Relaxed structures from a DFT study of these cases:
- a Si dangling bond (backed by two Si and one O) with added O near the interface of HfO2 on Si(001)
- a Si dangling bond (backed by two Si and one O) near the interface of HfO2 on Si(001)

They can include metastable forms and reference structures, such as a clean host or a free molecule. Learned potentials proposed many of the starting structures, and made any amorphous part.

A periodic cell (H3Hf39O91Si104, net moment 1 μB), relaxed in r2SCAN:
237
Lattice="10.8885 0 0 0 10.8885 0 -0.3885 -0.5417 31.6355" pbc="T T T"
O 6.595 9.657 0.048
O 1.431 9.428 0.147
O 1.242 4.202 0.286
Si 7.702 8.434 0.411
Si 0.209 10.502 0.388
Si 5.506 10.819 0.532
Si 2.434 3.1 0.551
Si 0.015 5.234 0.635
Si 5.882 4.996 0.731
Si 2.48 8.288 0.686
Si 7.523 3.223 0.768
Si 1.263 1.354 1.682
Si 9.401 9.51 1.722
Si 4.027 4.13 1.928
Si 1.198 6.807 1.94
Si 6.74 6.836 1.898
Si 4.006 9.575 1.89
Si 6.651 1.413 1.95
Si 9.361 4.088 1.954
Si 8.114 0.027 3.163
Si 2.602 0.07 3.18
Si 10.78 2.656 3.164
Si 5.34 8.18 3.239
Si 10.702 8.195 3.217
Si 5.277 2.724 3.326
Si 2.64 5.495 3.255
Si 8.1 5.531 3.312
Si 1.249 4.077 4.534
Si 1.217 9.58 4.533
Si 6.727 9.568 4.546
Si 3.92 1.373 4.641
Si 9.43 1.363 4.583
Si 6.681 4.134 4.603
Si 3.962 6.859 4.621
Si 9.436 6.863 4.666
Si 5.344 0.018 5.932
Si 8.058 2.752 5.93
Si 10.811 5.456 5.938
Si 2.576 8.225 5.931
Si 10.77 0.02 5.954
Si 2.578 2.76 5.967
Si 5.318 5.487 5.972
Si 8.046 8.228 5.966
Si 1.222 1.398 7.311
Si 6.688 1.397 7.303
Si 3.95 4.122 7.326
Si 9.42 4.12 7.285
Si 1.25 6.838 7.314
Si 6.683 6.864 7.307
Si 3.961 9.563 7.285
Si 9.404 9.57 7.334
Si 2.606 0.043 8.643
Si 8.063 5.5 8.635
Si 8.039 0.044 8.694
Si 5.324 2.758 8.677
Si 10.761 2.768 8.666
Si 2.602 5.487 8.702
Si 5.304 8.206 8.662
Si 10.762 8.195 8.682
Si 3.935 1.395 10.025
Si 9.409 1.424 10.03
Si 1.221 4.117 10.047
Si 6.702 4.159 9.991
Si 9.396 6.836 10.045
Si 3.976 6.851 10.048
Si 1.256 9.573 10.005
Si 6.643 9.568 10.033
Si 5.271 0.036 11.406
Si -0.084 0.07 11.366
Si 2.587 2.752 11.414
Si 8.057 2.822 11.366
Si -0.132 5.477 11.425
Si 5.352 5.484 11.399
Si 2.603 8.221 11.388
Si 7.988 8.184 11.389
Si 6.622 1.502 12.646
Si 9.389 9.596 12.621
Si 3.983 4.112 12.729
Si 1.276 6.837 12.735
Si 1.242 1.402 12.816
Si 9.397 4.13 12.81
Si 6.663 6.829 12.825
Si 3.916 9.562 12.806
Si 8.041 0.167 13.89
Si -0.172 8.221 13.972
Si 2.688 5.483 14.112
Si 2.594 0.05 14.226
Si -0.1 2.789 14.194
Si 5.315 2.775 14.156
Si 8.014 5.446 14.219
Si 5.26 8.188 14.183
Si 6.706 9.721 15.198
Si 9.255 1.472 15.404
Si 9.487 6.834 15.411
Si 1.138 9.505 15.428
Si 1.338 4.157 15.507
Si 4.027 1.386 15.588
Si 6.619 4.107 15.608
Si 3.951 6.807 15.644
Si 8.097 8.386 16.444
Si 10.314 -0.23 16.568
Si 2.006 7.706 16.65
Si 0.374 5.941 16.705
Si 5.666 0.156 16.848
Si 2.905 3.002 16.907
Si 7.806 2.593 17.009
Si 5.14 5.246 17.114
O 9.177 9.52 17.188
O 6.951 7.669 17.298
O 6.748 1.312 17.384
O 4.017 4.07 17.548
O 10.584 0.425 18.044
O 5.068 10.011 17.99
O 8.53 3.499 18.088
H 2.182 8.129 18.053
O 0.076 5.488 18.213
O 2.34 2.313 18.276
O 5.721 5.772 18.544
Hf 5.973 7.95 19.062
Hf 9.234 10.19 19.315
O 7.718 8.932 19.402
Hf 1.015 1.327 19.468
O 3.895 7.84 19.537
O 1.66 10.228 19.505
Hf 9.94 4.658 19.714
Hf 3.661 9.944 19.686
O 8.509 6.074 19.822
O 8.07 0.826 19.91
O 10.579 2.709 19.876
O 4.307 0.996 19.969
O 5.961 2.947 20.017
Hf 3.942 3.103 20.251
O 10.107 8.662 20.253
O 2.46 4.494 20.471
Hf 6.817 4.857 20.451
O 5.456 9.636 20.614
O 10.495 0.282 20.794
Hf 6.23 0.795 20.796
O 8.471 3.712 20.825
O 6.491 7.088 20.776
O 4.788 4.989 21.041
O 2.094 1.924 21.07
Hf 3.295 6.53 21.091
Hf 8.38 7.776 21.149
Hf 9.173 1.934 21.421
O 0.174 5.152 21.385
O 1.472 7.532 21.532
Hf 0.824 9.484 21.46
O 2.901 10.01 21.613
O 7.564 9.85 21.885
O 7.25 1.854 22.207
Hf 1.513 3.766 22.194
O 4.129 2.756 22.252
O 4.35 7.59 22.308
O 9.044 6.269 22.405
O 6.826 4.872 22.51
O 10.608 2.75 22.599
O 5.213 0.344 22.655
Hf 3.186 0.806 22.726
Hf 5.657 9.006 22.738
O 10.103 8.636 22.772
O 2.972 5.343 22.885
Hf 0.071 6.642 22.898
Hf 4.96 4.451 23.228
O 1.009 -0.378 23.282
O 7.376 7.914 23.262
O 9.215 0.69 23.374
O 2.003 2.193 23.628
Hf 8.582 9.694 23.692
O 0.784 4.969 23.975
Hf 7.762 5.953 24.007
Hf 0.201 1.396 24.083
Hf 6.713 1.437 24.103
O 1.567 7.653 24.285
O 3.255 -0.328 24.473
O 5.96 3.215 24.471
O 5.652 5.946 24.504
O 6.641 10.306 24.479
O 4.93 8.519 24.734
O 9.876 6.591 24.798
Hf 2.553 5.932 24.878
O 3.599 4.174 25.059
O 8.491 4.358 25.174
Hf 1.606 9.496 25.206
O 0.221 2.792 25.527
O 5.049 1.286 25.558
O 7.968 1.473 25.73
Hf 10.45 4.725 25.718
O 8.849 9.549 25.678
O 0.71 0.328 25.8
O 7.587 6.958 25.865
Hf 4.769 10.215 25.851
Hf 5.609 7.188 26.102
Hf 4.337 2.958 26.387
O 1.341 5.562 26.467
O 3.584 6.747 26.451
Hf 9.368 7.699 26.533
O 0.322 8.619 26.709
O 3.038 9.37 26.733
Hf 7.722 3.264 26.808
O 5.866 4.195 26.885
O 6.184 9.147 27.037
Hf 7.968 -0.163 27.251
Hf 0.434 1.768 27.345
O 2.457 2.644 27.332
O 9.705 3.314 27.325
O 9.853 5.918 27.474
O 9.778 0.425 27.844
O 4.429 0.283 27.916
O 7.048 1.682 27.956
Hf 2.204 6.569 28.039
O 6.006 6.729 28.15
O 8.857 8.827 28.19
O 1.386 0.15 28.536
O 4.68 2.931 28.747
O 7.766 4.307 28.715
O 3.589 5.263 28.685
Hf -0.132 9.653 28.669
Hf 3.051 9.837 28.677
Hf 5.782 4.865 28.872
Hf 10.005 4.555 28.993
O 1.608 8.363 28.952
O 6.942 -0.445 29.13
O 0.462 2.904 29.084
Hf 2.442 3.569 29.141
O 1.114 5.29 29.135
Hf 5.585 1.133 29.236
Hf 6.387 8.486 29.174
O 4.44 8.621 29.411
O 7.514 7.404 30.519
O 10.203 10.189 30.511
O 2.755 2.413 30.737
O 4.653 0.198 30.825
O 5.37 4.856 30.806
H 7.362 2.309 30.944
O 9.766 5.091 30.9
H 2.74 7.053 31.175

A periodic cell (H3Hf39O91Si104, charge -1), relaxed in r2SCAN:
237
Lattice="10.8885 0 0 0 10.8885 0 -0.3885 -0.5417 31.6355" pbc="T T T"
O 1.44 9.437 0.145
O 6.601 9.668 0.059
O 1.247 4.209 0.283
Si 7.702 8.44 0.416
Si 0.212 10.503 0.39
Si 2.434 3.102 0.556
Si 0.017 5.239 0.637
Si 5.522 10.834 0.554
Si 5.884 4.999 0.736
Si 2.488 8.298 0.693
Si 7.53 3.229 0.779
Si 1.262 1.358 1.689
Si 9.406 9.513 1.729
Si 4.03 4.131 1.933
Si 1.203 6.813 1.943
Si 6.742 6.841 1.904
Si 4.013 9.585 1.9
Si 6.665 1.422 1.973
Si 9.368 4.096 1.964
Si 8.125 0.03 3.178
Si 2.605 0.077 3.19
Si 10.784 2.663 3.175
Si 5.345 8.187 3.248
Si 10.709 8.199 3.225
Si 5.281 2.731 3.338
Si 2.645 5.5 3.261
Si 8.104 5.54 3.321
Si 1.256 4.083 4.546
Si 1.222 9.585 4.546
Si 9.438 1.369 4.598
Si 6.685 4.142 4.616
Si 3.966 6.864 4.632
Si 6.733 9.573 4.558
Si 3.925 1.379 4.654
Si 9.441 6.869 4.678
Si 5.349 0.023 5.942
Si 8.063 2.758 5.94
Si -0.072 5.463 5.949
Si 2.581 8.23 5.942
Si 10.777 0.026 5.968
Si 2.584 2.766 5.98
Si 5.323 5.494 5.985
Si 8.052 8.234 5.978
Si 1.229 1.404 7.327
Si 6.694 1.402 7.317
Si 3.956 4.128 7.343
Si 9.425 4.125 7.299
Si 1.256 6.843 7.33
Si 6.689 6.87 7.323
Si 3.968 9.569 7.299
Si 9.41 9.575 7.349
Si 8.07 5.506 8.647
Si 2.615 0.049 8.653
Si 8.045 0.049 8.705
Si 5.331 2.764 8.689
Si 10.766 2.774 8.677
Si 2.608 5.493 8.714
Si 5.31 8.212 8.675
Si 10.767 8.2 8.693
Si 3.943 1.4 10.043
Si 9.416 1.429 10.046
Si 6.711 4.165 10.008
Si 1.264 9.579 10.018
Si 6.649 9.574 10.05
Si 1.227 4.122 10.064
Si 9.402 6.841 10.062
Si 3.984 6.856 10.065
Si 5.28 0.044 11.419
Si -0.074 0.075 11.372
Si 2.595 2.759 11.421
Si 8.063 2.825 11.375
Si -0.127 5.481 11.436
Si 5.359 5.489 11.409
Si 2.611 8.228 11.396
Si 7.994 8.189 11.398
Si 9.391 9.608 12.631
Si 6.631 1.508 12.668
Si 3.992 4.116 12.747
Si 1.281 6.846 12.748
Si 1.252 1.409 12.829
Si 9.401 4.132 12.827
Si 6.669 6.834 12.842
Si 3.925 9.566 12.822
Si 8.05 0.173 13.889
Si -0.168 8.229 13.969
Si 2.695 5.492 14.113
Si 2.603 0.056 14.235
Si -0.091 2.791 14.199
Si 5.32 2.784 14.163
Si 8.016 5.447 14.227
Si 5.266 8.194 14.192
Si 6.72 9.727 15.21
Si 9.264 1.473 15.418
Si 9.494 6.84 15.411
Si 1.142 9.509 15.435
Si 1.35 4.163 15.516
Si 4.039 1.392 15.61
Si 6.624 4.109 15.638
Si 3.954 6.81 15.661
Si 8.107 8.385 16.434
Si 10.323 -0.229 16.559
Si 2.007 7.708 16.645
Si 0.381 5.949 16.693
Si 5.684 0.169 16.852
Si 2.913 3.008 16.912
Si 7.828 2.604 16.999
Si 5.138 5.252 17.113
O 9.186 9.52 17.197
O 6.967 7.672 17.308
O 6.769 1.318 17.41
O 4.019 4.073 17.584
O 10.581 0.434 18.044
O 5.08 10.018 18.004
O 8.573 3.501 18.094
H 2.166 8.131 18.052
O 0.067 5.498 18.205
O 2.346 2.322 18.293
O 5.721 5.781 18.552
Hf 5.969 7.953 19.046
Hf 9.226 10.191 19.301
O 7.706 8.941 19.412
Hf 1.007 1.322 19.457
O 3.887 7.841 19.536
O 1.654 10.227 19.502
Hf 9.892 4.628 19.644
Hf 3.655 9.941 19.673
O 8.492 6.075 19.82
O 8.062 0.822 19.919
O 10.582 2.707 19.9
O 4.291 0.996 19.978
O 5.944 2.951 20.009
Hf 3.923 3.106 20.219
O 10.1 8.661 20.237
Hf 6.795 4.863 20.447
O 2.443 4.499 20.458
O 5.437 9.639 20.623
O 10.487 0.278 20.793
Hf 6.217 0.798 20.793
O 8.444 3.705 20.816
O 6.478 7.101 20.781
O 4.769 4.991 21.034
O 2.083 1.927 21.065
Hf 3.277 6.528 21.075
Hf 8.373 7.772 21.136
Hf 9.158 1.935 21.417
O 0.139 5.141 21.364
Hf 0.809 9.479 21.45
O 1.452 7.525 21.522
O 2.882 10.013 21.61
O 7.54 9.851 21.895
O 7.234 1.857 22.207
O 4.127 2.751 22.234
Hf 1.476 3.765 22.163
O 4.326 7.582 22.305
O 9.015 6.258 22.402
O 6.801 4.866 22.508
O 10.583 2.747 22.608
O 5.206 0.343 22.66
Hf 3.183 0.816 22.704
O 10.071 8.619 22.75
Hf 5.641 8.994 22.725
O 2.948 5.333 22.873
Hf 0.045 6.624 22.874
Hf 4.933 4.441 23.215
O 7.356 7.91 23.27
O 0.972 10.484 23.288
O 9.195 0.685 23.376
O 1.986 2.183 23.614
Hf 8.565 9.686 23.684
O 0.76 4.963 23.963
Hf 7.736 5.948 24.002
Hf 0.189 1.387 24.076
Hf 6.697 1.433 24.098
O 1.547 7.645 24.275
O 3.237 -0.329 24.461
O 5.934 3.208 24.471
O 5.627 5.938 24.501
O 6.624 10.307 24.492
O 4.913 8.511 24.728
O 9.854 6.584 24.791
Hf 2.529 5.925 24.861
O 3.575 4.166 25.05
O 8.469 4.351 25.17
Hf 1.589 9.491 25.187
O 0.204 2.785 25.522
O 5.032 1.282 25.561
O 7.953 1.472 25.729
Hf 10.429 4.717 25.707
O 8.831 9.54 25.674
O 0.7 0.323 25.799
Hf 4.755 10.21 25.836
O 7.565 6.946 25.87
Hf 5.587 7.18 26.098
Hf 4.321 2.957 26.377
O 3.562 6.733 26.443
O 1.32 5.55 26.454
Hf 9.352 7.691 26.523
O 0.305 8.613 26.7
O 3.025 9.355 26.718
Hf 7.704 3.26 26.806
O 5.848 4.194 26.883
O 6.162 9.14 27.035
Hf 7.948 -0.168 27.24
Hf 0.417 1.761 27.338
O 2.44 2.638 27.329
O 9.687 3.307 27.321
O 9.837 5.911 27.469
O 9.76 0.417 27.839
O 4.406 0.277 27.917
O 7.033 1.68 27.954
Hf 2.18 6.555 28.025
O 5.976 6.728 28.154
O 8.84 8.817 28.185
O 1.369 0.139 28.529
O 4.663 2.927 28.745
O 7.749 4.306 28.712
O 3.569 5.256 28.685
Hf -0.154 9.644 28.663
Hf 3.027 9.823 28.653
Hf 5.762 4.86 28.872
O 1.589 8.346 28.939
Hf 9.987 4.547 28.99
O 6.93 -0.449 29.12
O 0.444 2.893 29.082
Hf 2.425 3.558 29.14
O 1.095 5.277 29.127
Hf 5.567 1.127 29.232
Hf 6.372 8.485 29.175
O 4.428 8.644 29.427
O 7.503 7.411 30.521
O 10.2 10.179 30.51
O 2.743 2.406 30.736
O 5.368 4.852 30.808
O 4.683 0.231 30.855
O 9.765 5.085 30.898
H 7.371 2.311 30.957
H 2.748 7.063 31.181

A periodic cell (H3Hf39O91Si104, charge -1), relaxed in HSE06:
237
Lattice="10.8885 0 0 0 10.8885 0 -0.3885 -0.5417 31.6355" pbc="T T T"
O 6.603 9.692 0.134
O 1.447 9.451 0.175
O 1.241 4.209 0.327
Si 7.694 8.462 0.446
Si 0.216 10.513 0.401
Si 2.432 3.11 0.584
Si 5.534 10.863 0.598
Si 0.019 5.248 0.654
Si 2.493 8.318 0.73
Si 7.535 3.247 0.828
Si 5.891 5.007 0.757
Si 1.257 1.368 1.711
Si 9.409 9.527 1.745
Si 6.737 6.855 1.923
Si 4.013 9.612 1.93
Si 6.669 1.444 2.018
Si 4.032 4.144 1.952
Si 9.37 4.12 1.995
Si 1.202 6.826 1.962
Si 8.131 0.042 3.2
Si 2.599 0.094 3.214
Si 10.783 2.677 3.194
Si 10.706 8.212 3.241
Si 2.645 5.512 3.276
Si 8.099 5.559 3.341
Si 5.341 8.202 3.266
Si 5.276 2.751 3.365
Si 9.438 1.384 4.616
Si 1.255 4.096 4.559
Si 6.683 4.16 4.633
Si 3.963 6.879 4.646
Si 1.218 9.597 4.561
Si 6.733 9.585 4.572
Si 3.919 1.395 4.674
Si 9.437 6.887 4.695
Si 5.347 0.035 5.951
Si 10.775 0.038 5.98
Si 2.579 2.781 5.995
Si 8.059 2.771 5.95
Si 5.319 5.509 5.997
Si 10.813 5.475 5.956
Si 2.576 8.242 5.952
Si 8.048 8.249 5.992
Si 1.225 1.416 7.335
Si 6.689 1.415 7.323
Si 9.421 4.138 7.303
Si 1.251 6.855 7.336
Si 6.684 6.884 7.331
Si 3.964 9.58 7.303
Si 3.953 4.142 7.351
Si 9.406 9.589 7.358
Si 8.065 5.517 8.647
Si 2.61 0.059 8.654
Si 8.038 0.062 8.708
Si 5.326 2.774 8.691
Si 10.76 2.784 8.679
Si 2.602 5.505 8.718
Si 5.304 8.224 8.677
Si 10.761 8.21 8.695
Si 3.938 1.409 10.04
Si 9.409 1.44 10.045
Si 6.706 4.175 10.005
Si 1.258 9.589 10.015
Si 6.642 9.585 10.048
Si 1.221 4.131 10.061
Si 3.977 6.867 10.064
Si 9.396 6.85 10.06
Si -0.081 0.084 11.365
Si 5.272 0.052 11.414
Si 2.587 2.765 11.413
Si 8.056 2.835 11.369
Si -0.135 5.489 11.43
Si 5.352 5.499 11.401
Si 2.602 8.237 11.39
Si 7.986 8.197 11.39
Si 9.383 9.616 12.619
Si 6.624 1.518 12.656
Si 3.985 4.122 12.731
Si 1.274 6.853 12.737
Si 1.244 1.416 12.818
Si 9.394 4.139 12.819
Si 6.662 6.843 12.831
Si 3.916 9.574 12.812
Si 8.04 0.18 13.873
Si 10.711 8.235 13.95
Si 5.312 2.793 14.145
Si 2.686 5.495 14.092
Si 2.594 0.062 14.221
Si -0.099 2.795 14.185
Si 8.007 5.455 14.21
Si 5.257 8.2 14.177
Si 6.707 9.737 15.194
Si 9.257 1.474 15.4
Si 9.483 6.85 15.39
Si 1.131 9.511 15.414
Si 1.341 4.169 15.494
Si 4.03 1.402 15.586
Si 6.616 4.117 15.618
Si 3.943 6.809 15.633
Si 8.094 8.394 16.414
Si 10.31 -0.232 16.545
Si 1.996 7.704 16.614
Si 0.365 5.951 16.669
Si 5.671 0.183 16.83
Si 2.903 3.014 16.888
Si 7.821 2.609 16.971
Si 5.126 5.257 17.089
O 9.174 9.522 17.181
O 6.953 7.691 17.289
O 6.759 1.33 17.378
O 4.009 4.078 17.55
O 10.575 0.421 18.03
H 2.172 8.127 18.019
O 5.063 10.048 17.988
O 8.57 3.493 18.067
O 0.04 5.498 18.175
O 2.334 2.323 18.263
O 5.705 5.787 18.526
Hf 5.969 7.946 19.037
Hf 9.22 10.183 19.291
Hf 1.003 1.32 19.436
O 7.712 8.919 19.405
O 3.886 7.851 19.527
O 1.658 10.234 19.488
Hf 9.88 4.618 19.621
Hf 3.659 9.946 19.667
O 8.484 6.058 19.82
O 8.053 0.803 19.921
O 10.577 2.702 19.887
O 4.277 1.003 19.988
O 5.934 2.943 20.024
Hf 3.912 3.111 20.221
O 10.094 8.664 20.237
O 2.442 4.508 20.458
Hf 6.793 4.859 20.454
O 5.444 9.651 20.609
O 10.487 0.276 20.772
Hf 6.205 0.818 20.789
O 8.439 3.691 20.795
O 6.477 7.09 20.767
O 2.077 1.939 21.043
O 4.765 4.989 21.03
Hf 3.276 6.532 21.072
Hf 8.367 7.767 21.134
Hf 9.159 1.927 21.402
O 0.133 5.134 21.357
Hf 0.803 9.476 21.438
O 1.447 7.523 21.517
O 2.871 10.017 21.596
O 7.549 9.813 21.89
O 7.245 1.84 22.212
O 4.108 2.757 22.227
Hf 1.465 3.764 22.153
O 4.328 7.588 22.292
O 9.012 6.254 22.401
O 6.797 4.853 22.51
O 5.202 0.349 22.649
O 10.577 2.736 22.599
Hf 3.177 0.815 22.686
O 10.073 8.61 22.746
Hf 5.646 8.993 22.716
O 2.946 5.341 22.867
Hf 0.04 6.618 22.866
Hf 4.923 4.442 23.209
O 7.353 7.894 23.269
O 0.974 10.479 23.28
O 9.203 0.666 23.375
O 1.977 2.175 23.593
Hf 8.562 9.672 23.681
O 0.759 4.96 23.958
Hf 7.738 5.936 24.004
Hf 0.187 1.38 24.066
Hf 6.689 1.422 24.101
O 1.539 7.639 24.273
O 3.242 -0.331 24.449
O 5.885 3.182 24.461
O 5.639 5.921 24.503
O 6.619 10.294 24.46
O 4.92 8.497 24.722
O 9.849 6.564 24.79
Hf 2.519 5.921 24.854
O 3.571 4.171 25.039
O 8.466 4.335 25.185
Hf 1.59 9.49 25.172
O 0.2 2.773 25.518
O 5.049 1.26 25.587
O 7.934 1.455 25.739
Hf 10.428 4.705 25.707
O 8.814 9.523 25.673
O 0.708 0.321 25.786
Hf 4.753 10.19 25.826
O 7.569 6.934 25.869
Hf 5.592 7.167 26.094
Hf 4.331 2.955 26.351
O 3.562 6.72 26.438
O 1.321 5.541 26.45
Hf 9.358 7.681 26.519
O 0.296 8.622 26.686
O 3.026 9.347 26.698
Hf 7.722 3.241 26.834
O 5.862 4.156 26.893
O 6.151 9.115 27.028
Hf 7.963 -0.182 27.252
Hf 0.435 1.75 27.33
O 2.457 2.622 27.324
O 9.708 3.303 27.326
O 9.849 5.901 27.473
O 9.778 0.403 27.835
O 4.415 0.247 27.93
O 7.069 1.66 27.989
Hf 2.191 6.524 28.02
O 5.972 6.701 28.154
O 8.856 8.809 28.181
O 1.38 0.117 28.522
Hf 3.028 9.8 28.631
O 7.759 4.291 28.717
O 3.582 5.226 28.68
Hf -0.147 9.633 28.664
O 4.675 2.901 28.76
Hf 5.763 4.83 28.884
O 1.595 8.319 28.916
Hf 10.009 4.536 28.996
O 6.932 -0.482 29.11
O 0.462 2.877 29.073
Hf 2.441 3.531 29.143
O 1.115 5.25 29.127
Hf 5.581 1.1 29.236
Hf 6.359 8.462 29.163
O 4.428 8.643 29.439
O 7.476 7.44 30.549
O 10.222 10.174 30.516
O 2.732 2.414 30.764
O 5.385 4.833 30.822
O 4.73 0.257 30.89
O 9.787 5.077 30.903
H 7.395 2.324 31.015
H 2.756 7.086 31.22

A periodic cell (H3Hf39O91Si104, net moment 1 μB), relaxed in HSE06:
237
Lattice="10.8885 0 0 0 10.8885 0 -0.3885 -0.5417 31.6355" pbc="T T T"
O 6.595 9.682 0.119
O 1.434 9.444 0.176
O 1.234 4.203 0.329
Si 7.691 8.456 0.442
Si 0.21 10.512 0.402
Si 2.428 3.108 0.581
Si 5.519 10.85 0.58
Si 0.013 5.243 0.655
Si 2.481 8.309 0.722
Si 7.524 3.241 0.819
Si 5.883 5.004 0.755
Si 1.253 1.364 1.706
Si 9.401 9.524 1.741
Si 4.025 4.141 1.949
Si 6.731 6.85 1.918
Si 4.003 9.601 1.919
Si 6.654 1.435 2.001
Si 9.36 4.111 1.987
Si 1.193 6.82 1.96
Si 8.117 0.037 3.189
Si 2.592 0.086 3.205
Si 10.775 2.67 3.185
Si 10.696 8.206 3.234
Si 2.636 5.507 3.271
Si 8.09 5.551 3.333
Si 5.332 8.195 3.257
Si 5.268 2.742 3.355
Si 1.245 4.089 4.548
Si 1.209 9.591 4.55
Si 9.426 1.377 4.603
Si 6.673 4.152 4.622
Si 3.954 6.873 4.636
Si 6.722 9.579 4.561
Si 3.91 1.388 4.663
Si 9.428 6.88 4.685
Si 5.336 0.028 5.941
Si 8.049 2.764 5.94
Si 10.803 5.467 5.946
Si 2.565 8.236 5.942
Si 10.763 0.031 5.968
Si 2.568 2.773 5.983
Si 5.309 5.501 5.985
Si 8.037 8.242 5.981
Si 1.213 1.409 7.32
Si 6.678 1.408 7.309
Si 3.941 4.135 7.335
Si 9.411 4.131 7.291
Si 1.24 6.848 7.321
Si 6.673 6.876 7.317
Si 3.952 9.573 7.29
Si 9.394 9.582 7.344
Si 2.596 0.051 8.644
Si 8.053 5.509 8.636
Si 8.026 0.055 8.697
Si 5.312 2.766 8.679
Si 10.749 2.777 8.668
Si 2.591 5.497 8.706
Si 5.292 8.216 8.665
Si 10.75 8.203 8.684
Si 3.923 1.402 10.023
Si 9.397 1.433 10.029
Si 1.209 4.125 10.045
Si 6.691 4.168 9.988
Si 9.385 6.844 10.044
Si 3.963 6.861 10.047
Si 1.244 9.581 10.002
Si 6.63 9.577 10.031
Si 5.256 0.041 11.4
Si -0.098 0.077 11.359
Si 2.572 2.756 11.405
Si 8.044 2.83 11.358
Si 5.339 5.491 11.391
Si 10.743 5.483 11.419
Si 2.588 8.228 11.383
Si 7.974 8.191 11.38
Si 6.607 1.509 12.631
Si 9.374 9.601 12.609
Si 3.968 4.118 12.712
Si 1.261 6.843 12.725
Si 1.226 1.407 12.805
Si 9.383 4.136 12.8
Si 6.649 6.837 12.813
Si 3.9 9.568 12.796
Si 8.022 0.171 13.874
Si 10.698 8.224 13.958
Si 5.298 2.779 14.136
Si 2.671 5.484 14.094
Si 2.575 0.053 14.212
Si -0.116 2.794 14.18
Si 8.001 5.454 14.202
Si 5.244 8.192 14.166
Si 6.686 9.726 15.182
Si 9.24 1.471 15.381
Si 9.47 6.841 15.396
Si 1.12 9.505 15.408
Si 1.322 4.162 15.489
Si 4.009 1.393 15.564
Si 6.602 4.115 15.579
Si 3.935 6.805 15.614
Si 8.076 8.393 16.426
Si 10.294 -0.233 16.556
Si 1.988 7.698 16.621
Si 0.352 5.939 16.686
Si 5.641 0.165 16.824
Si 2.888 3.005 16.884
Si 7.784 2.591 16.984
Si 5.122 5.248 17.093
O 9.156 9.524 17.174
O 6.726 1.319 17.349
O 6.93 7.69 17.285
O 4.001 4.073 17.513
O 10.572 0.412 18.032
H 2.183 8.118 18.022
O 5.04 10.04 17.975
O 8.506 3.487 18.06
O 2.32 2.312 18.245
O 0.046 5.485 18.189
O 5.7 5.776 18.519
Hf 5.967 7.945 19.057
Hf 9.222 10.182 19.307
Hf 1.006 1.327 19.45
O 7.718 8.914 19.401
O 3.889 7.85 19.531
O 1.658 10.235 19.494
Hf 9.937 4.657 19.711
Hf 3.659 9.95 19.683
O 8.502 6.061 19.828
O 8.058 0.809 19.913
O 10.568 2.707 19.863
O 4.293 1.003 19.984
O 5.949 2.939 20.037
Hf 3.931 3.108 20.261
O 10.097 8.665 20.256
O 2.457 4.502 20.476
Hf 6.813 4.852 20.46
O 5.457 9.645 20.603
O 10.49 0.282 20.775
Hf 6.218 0.808 20.797
O 8.467 3.703 20.81
O 6.487 7.074 20.762
O 4.783 4.988 21.042
O 2.084 1.936 21.052
Hf 3.291 6.535 21.092
Hf 8.369 7.771 21.149
Hf 9.171 1.927 21.408
O 0.169 5.15 21.384
O 1.463 7.534 21.531
Hf 0.814 9.483 21.451
O 2.887 10.014 21.602
O 7.561 9.824 21.887
O 7.257 1.839 22.215
Hf 1.505 3.765 22.194
O 4.104 2.764 22.253
O 4.348 7.597 22.298
O 9.04 6.27 22.409
O 6.821 4.863 22.514
O 5.204 0.349 22.649
O 10.602 2.741 22.59
Hf 3.174 0.805 22.714
Hf 5.656 9.008 22.735
O 10.101 8.632 22.773
O 2.968 5.353 22.885
Hf 0.064 6.642 22.898
Hf 4.949 4.455 23.227
O 1.008 -0.379 23.274
O 7.369 7.903 23.26
O 9.22 0.675 23.374
O 1.991 2.188 23.614
Hf 8.573 9.685 23.692
O 0.78 4.969 23.975
Hf 7.761 5.945 24.013
Hf 0.194 1.392 24.076
Hf 6.699 1.431 24.109
O 1.556 7.649 24.287
O 3.255 -0.329 24.464
O 5.915 3.196 24.465
O 5.659 5.934 24.509
O 6.632 10.299 24.457
O 4.932 8.508 24.732
O 9.867 6.576 24.801
Hf 2.54 5.929 24.877
O 3.593 4.181 25.054
O 8.484 4.347 25.19
Hf 1.601 9.497 25.194
O 0.211 2.783 25.525
O 5.057 1.27 25.583
O 7.947 1.462 25.739
Hf 10.444 4.716 25.722
O 8.828 9.536 25.68
O 0.713 0.329 25.79
Hf 4.764 10.201 25.845
O 7.586 6.951 25.867
Hf 5.61 7.178 26.104
Hf 4.339 2.958 26.371
O 1.338 5.555 26.467
O 3.579 6.736 26.451
Hf 9.37 7.693 26.531
O 0.309 8.632 26.697
O 3.034 9.363 26.714
Hf 7.733 3.249 26.835
O 5.873 4.163 26.899
O 6.167 9.125 27.034
Hf 7.977 -0.174 27.263
Hf 0.444 1.76 27.34
O 2.465 2.632 27.331
O 9.718 3.313 27.331
O 9.859 5.912 27.48
O 9.789 0.415 27.843
O 4.431 0.256 27.93
O 7.076 1.666 27.988
Hf 2.209 6.54 28.039
O 5.995 6.708 28.155
O 8.866 8.822 28.188
O 1.39 0.131 28.531
O 7.77 4.296 28.721
O 3.595 5.235 28.686
Hf -0.133 9.645 28.674
Hf 3.043 9.817 28.653
O 4.684 2.907 28.759
Hf 5.778 4.839 28.886
O 1.607 8.338 28.931
Hf 10.018 4.546 29.002
O 6.94 -0.473 29.12
O 0.472 2.891 29.079
Hf 2.45 3.545 29.15
O 1.126 5.265 29.139
Hf 5.593 1.109 29.241
Hf 6.37 8.468 29.17
O 4.434 8.63 29.429
O 7.484 7.432 30.548
O 10.219 10.187 30.52
O 2.738 2.419 30.766
O 5.383 4.834 30.822
O 4.705 0.235 30.869
O 9.783 5.082 30.907
H 7.38 2.322 31.004
H 2.744 7.075 31.214
